Relaxed point defects in Cu2Ga2TeSe3 (C2)

Each is one defect in a periodic cell, named by the atoms that it adds and removes. Nearby atoms may have rearranged, and its site needn't be the most stable one. Unless it was free, the lattice is the bulk crystal's, which may come from another functional.

Ga in place of one Te atom (Cu12Ga13Se18Te5, charge -1), relaxed in r2SCAN+rVV10:
48
Lattice="3.7685 -8.5193 5.0967 3.7685 8.5193 5.0967 -5.0549 0 10.2122" pbc="T T T"
Se 1.243 -4.143 3.849
Se 1.284 1.572 3.83
Cu -0.495 0.082 4.434
Ga 3.764 -7.4 5.093
Te 3.767 -1.408 5.094
Cu 1.75 -2.819 5.791
Cu 1.789 2.862 5.786
Se -0.025 -1.288 6.371
Ga 4.379 -5.712 6.771
Ga 4.406 0.188 7.027
Ga 4.414 5.814 7.108
Se 2.555 -4.147 7.611
Se 2.468 1.549 7.673
Se 2.517 7.238 7.686
Ga 0.666 -5.487 8.194
Ga 0.611 5.828 8.233
Ga 0.543 0.164 8.255
Se -1.276 -4.167 8.915
Se 4.978 -1.348 8.87
Se -1.419 1.514 8.987
Cu 3.213 -2.864 9.517
Cu 3.24 2.863 9.526
Cu -3.092 -0.148 9.578
Te 1.241 -7.047 10.197
Te 1.24 -1.416 10.199
Te 1.24 4.261 10.204
Cu 5.575 -0.152 10.822
Cu -0.739 -2.864 10.881
Cu -0.761 2.858 10.876
Se 3.906 1.514 11.407
Se 3.754 -4.167 11.482
Se -2.504 -1.344 11.53
Ga 1.947 0.163 12.14
Ga 1.817 -5.489 12.202
Ga 1.869 5.836 12.168
Se 0.018 1.547 12.725
Se -0.043 7.245 12.716
Se -0.067 -4.14 12.782
Ga -1.936 5.815 13.29
Ga -1.919 0.187 13.372
Ga -1.882 -5.708 13.623
Se 2.51 -1.289 14.025
Cu 0.73 -2.811 14.606
Cu 0.687 2.864 14.61
Te -1.288 4.31 15.304
Cu 2.974 0.082 15.962
Se 1.245 -4.138 16.544
Se 1.199 1.578 16.567

Ga in place of one Te atom (Cu12Ga13Se18Te5, charge -3), relaxed in r2SCAN+rVV10:
48
Lattice="3.7685 -8.5193 5.0967 3.7685 8.5193 5.0967 -5.0549 0 10.2122" pbc="T T T"
Se 1.297 -4.15 3.805
Se 1.213 1.552 3.835
Cu -0.531 0.019 4.419
Ga 3.768 -7.447 5.095
Te 3.767 -1.419 5.095
Cu 1.742 -2.841 5.775
Cu 1.812 2.85 5.756
Se -0.033 -1.311 6.373
Ga 4.238 -5.76 6.726
Ga 4.493 0.161 7.027
Ga 4.408 5.849 7.125
Se 2.585 1.548 7.623
Se 2.456 7.23 7.647
Se 2.503 -4.122 7.66
Ga 0.633 -5.498 8.201
Ga 0.61 0.224 8.202
Ga 0.614 5.789 8.253
Se -1.292 -4.177 8.94
Se 5.002 -1.332 8.908
Se -1.343 1.503 8.947
Cu 3.208 -2.815 9.539
Cu 3.299 2.865 9.504
Cu -3.102 0.008 9.558
Te 1.242 -7.058 10.196
Te 1.243 -1.341 10.201
Te 1.238 4.172 10.199
Cu 5.578 0.01 10.839
Cu -0.722 -2.818 10.862
Cu -0.827 2.855 10.885
Se 3.819 1.512 11.446
Se 3.774 -4.178 11.462
Se -2.513 -1.329 11.489
Ga 1.87 5.785 12.147
Ga 1.85 -5.502 12.195
Ga 1.874 0.228 12.197
Se -0.017 -4.127 12.74
Se 0.027 7.226 12.748
Se -0.102 1.551 12.772
Ga -1.922 5.843 13.266
Ga -2.005 0.162 13.373
Ga -1.755 -5.759 13.678
Se 2.512 -1.306 14.025
Cu 0.736 -2.835 14.62
Cu 0.668 2.849 14.642
Te -1.286 4.346 15.305
Cu 3.012 0.02 15.98
Se 1.183 -4.152 16.586
Se 1.27 1.557 16.567

Ga in place of one Te atom (Cu12Ga13Se18Te5, charge -2, atomic moments summing to 0.6 μB), relaxed in r2SCAN+rVV10:
48
Lattice="3.7685 -8.5193 5.0967 3.7685 8.5193 5.0967 -5.0549 0 10.2122" pbc="T T T"
Se 1.268 -4.144 3.828
Se 1.249 1.558 3.832
Cu -0.517 0.047 4.427
Ga 3.764 -7.418 5.092
Cu 1.748 -2.83 5.784
Cu 1.799 2.852 5.768
Se -0.025 -1.299 6.372
Ga 4.311 -5.734 6.748
Ga 4.448 0.171 7.032
Ga 4.411 5.827 7.112
Se 2.524 -4.14 7.636
Se 2.524 1.549 7.649
Se 2.487 7.23 7.668
Ga 0.642 -5.495 8.2
Ga 0.584 0.189 8.228
Ga 0.61 5.814 8.238
Se -1.288 -4.172 8.93
Se 4.99 -1.34 8.894
Se -1.358 1.51 8.962
Cu 3.211 -2.842 9.522
Cu 3.267 2.868 9.513
Cu -3.095 -0.056 9.566
Te 1.241 -7.054 10.199
Te 1.241 -1.384 10.199
Te 1.24 4.231 10.202
Cu 5.574 -0.059 10.836
Cu -0.735 -2.84 10.874
Cu -0.79 2.862 10.884
Se 3.842 1.513 11.434
Se 3.768 -4.169 11.469
Se -2.511 -1.336 11.507
Ga 1.844 -5.497 12.196
Ga 1.903 0.19 12.165
Ga 1.87 5.817 12.165
Se -0.04 1.547 12.748
Se -0.009 7.234 12.733
Se -0.034 -4.136 12.757
Ga -1.93 5.828 13.283
Ga -1.963 0.172 13.371
Ga -1.818 -5.727 13.648
Se 2.507 -1.298 14.023
Cu 0.731 -2.825 14.611
Cu 0.679 2.849 14.63
Te -1.287 -1.415 15.307
Te -1.287 4.32 15.302
Cu 2.995 0.047 15.97
Se 1.216 -4.142 16.567
Se 1.233 1.561 16.568

Ga in place of one Cu atom (Cu11Ga13Se18Te6, charge +2), loosely relaxed in r2SCAN+rVV10:
48
Lattice="3.7685 -8.5193 5.0967 3.7685 8.5193 5.0967 -5.0549 0 10.2122" pbc="T T T"
Se 1.263 -4.195 3.844
Se 1.268 1.522 3.83
Ga -0.582 0.041 4.429
Te 3.765 4.266 5.095
Cu 1.778 -2.836 5.743
Cu 1.772 2.855 5.785
Se -0.004 -1.329 6.382
Ga 4.357 -5.49 7.007
Ga 4.426 0.132 7.081
Ga 4.486 5.764 7.073
Se 2.534 1.554 7.629
Se 2.515 7.188 7.625
Se 2.493 -4.1 7.653
Ga 0.593 -5.506 8.122
Ga 0.65 0.208 8.271
Ga 0.546 5.8 8.274
Se -1.275 -4.175 8.927
Se 5.021 -1.33 8.948
Se -1.282 1.501 8.95
Cu 3.233 -2.814 9.533
Cu -3.056 -0.005 9.538
Cu 3.245 2.832 9.514
Te 1.164 -7.032 10.223
Te 1.23 -1.417 10.191
Te 1.245 4.23 10.196
Cu -0.747 -2.855 10.866
Cu 5.549 0.024 10.864
Cu -0.761 2.831 10.882
Se 3.752 1.49 11.442
Se 3.778 -4.145 11.459
Se -2.516 -1.343 11.456
Ga 1.853 0.139 12.169
Ga 1.802 5.781 12.175
Ga 1.924 -5.491 12.25
Se -0.018 -4.144 12.744
Se -0.035 1.546 12.762
Se -0.027 7.224 12.764
Ga -1.905 -5.558 13.326
Ga -1.856 0.065 13.323
Ga -1.929 5.823 13.337
Se 2.462 -1.329 14.036
Cu 0.707 -2.867 14.635
Cu 0.709 2.845 14.634
Te -1.273 -7.106 15.304
Te -1.27 -1.434 15.327
Cu 2.988 -0.037 15.982
Se 1.237 -4.18 16.582
Se 1.243 1.508 16.563

One Cu vacancy (Cu31Ga32Se48Te16, charge -1), relaxed in r2SCAN+rVV10:
127
Lattice="-15.1194 0 5.125 -10.0645 -11.3591 -5.0872 10.0645 -11.3591 5.0872" pbc="T T T"
Cu -12.041 -11.396 -4.355
Se -7.544 -12.694 -3.813
Ga -9.489 -14.006 -3.09
Ga -9.402 -8.387 -3.078
Se -5.034 -15.494 -2.539
Se -11.318 -12.598 -2.419
Ga -6.948 -16.882 -1.962
Ga -13.177 -14.042 -1.98
Ga -6.961 -11.173 -1.97
Se -2.519 -18.371 -1.265
Se -8.826 -15.512 -1.25
Se -2.515 -12.695 -1.269
Se -8.876 -9.896 -1.282
Se -2.507 -7.022 -1.265
Se -15.096 -12.704 -1.24
Cu -4.303 -19.874 -0.653
Cu -10.605 -17.022 -0.651
Cu -4.316 -14.182 -0.664
Cu -4.303 -8.517 -0.666
Cu -10.599 -5.694 -0.654
Cu -4.298 -2.836 -0.658
Cu -16.891 -14.194 -0.647
Cu -23.202 -11.353 -0.625
Cu -16.883 -8.523 -0.64
Te -0.002 -21.292 0.017
Te -6.291 -18.446 0.007
Te -12.594 -15.603 0.023
Te -18.882 -12.778 0.027
Te -6.307 -12.765 -0.007
Te -12.392 -10.035 -0.049
Te -6.297 -7.108 0.012
Te 0.014 -4.244 0.013
Cu -8.304 -8.561 0.629
Cu -8.282 -19.875 0.683
Cu -1.996 -17.035 0.673
Cu -20.887 -14.19 0.703
Cu -8.339 -14.15 0.7
Cu -1.992 -11.359 0.669
Cu -14.474 -11.314 0.653
Cu -14.576 -5.685 0.697
Cu -1.982 -5.677 0.668
Cu -8.285 -2.842 0.687
Se -3.76 -21.209 1.281
Se -10.062 -18.374 1.283
Se -16.364 -15.536 1.295
Se -3.774 -15.53 1.27
Se -10.121 -12.652 1.253
Se -16.314 -9.874 1.279
Se -3.774 -9.861 1.273
Se -10.068 -7.037 1.281
Se -3.766 -4.183 1.277
Ga -11.978 -8.444 1.942
Ga -5.638 -22.584 2
Ga -11.958 -19.736 2.003
Ga -18.259 -16.898 2.008
Ga -5.659 -16.905 2
Ga -11.915 -14.055 2.006
Ga 0.639 -14.07 1.981
Ga -18.232 -11.215 1.996
Ga -5.684 -11.224 1.979
Ga 0.634 -8.381 1.975
Ga -5.661 -5.549 1.985
Se -1.26 -18.343 2.545
Se -7.547 -21.181 2.565
Se -13.86 -18.337 2.572
Se -7.556 -15.489 2.556
Se 5.042 -15.503 2.554
Se -13.843 -12.663 2.563
Se -1.259 -12.661 2.555
Se -20.129 -9.819 2.578
Se -7.581 -9.831 2.558
Se 5.039 -9.816 2.553
Se -13.836 -6.994 2.573
Se -1.259 -6.977 2.56
Se -7.557 -4.147 2.57
Ga -9.45 -22.578 3.138
Ga -9.448 -16.897 3.138
Ga 3.143 -16.912 3.118
Ga -15.738 -14.053 3.139
Ga -3.163 -14.063 3.127
Ga -9.481 -11.267 3.118
Ga 3.144 -11.227 3.119
Ga -15.739 -8.389 3.132
Ga -3.161 -8.383 3.121
Ga -9.463 -5.558 3.121
Ga -15.75 -19.751 3.158
Ga -3.129 -19.784 3.188
Se -5.029 -18.383 3.849
Se 1.254 -15.541 3.839
Se -5.049 -12.692 3.842
Se 7.554 -12.688 3.845
Se 1.254 -9.856 3.834
Se -5.052 -7.024 3.845
Se -11.343 -21.215 3.855
Se -11.342 -15.549 3.864
Se -11.337 -9.852 3.856
Se -11.339 -4.177 3.855
Cu -13.135 -17.037 4.448
Cu -6.833 -14.199 4.443
Cu -13.123 -11.361 4.442
Cu -0.537 -11.356 4.432
Cu -6.844 -8.529 4.431
Cu -13.13 -5.679 4.45
Te -8.809 -18.457 5.111
Te -15.12 -15.613 5.12
Te -2.518 -15.617 5.104
Te -8.816 -12.777 5.128
Te 3.775 -12.775 5.102
Te -15.112 -9.939 5.123
Te -2.524 -9.932 5.107
Te -8.821 -7.093 5.115
Cu -10.809 -19.874 5.788
Cu -10.811 -14.203 5.792
Cu -4.523 -11.355 5.78
Cu -10.815 -8.517 5.79
Cu -4.52 -5.675 5.773
Se -12.584 -18.365 6.379
Se -6.291 -15.538 6.383
Se -12.59 -12.699 6.389
Se -0.001 -12.697 6.372
Se -6.301 -9.853 6.381
Se -12.591 -7.012 6.396
Ga -8.183 -16.907 7.096
Ga -1.898 -14.064 7.089
Ga -8.186 -11.229 7.106
Se -3.791 -12.657 7.666
Ga -5.69 -14.066 8.244
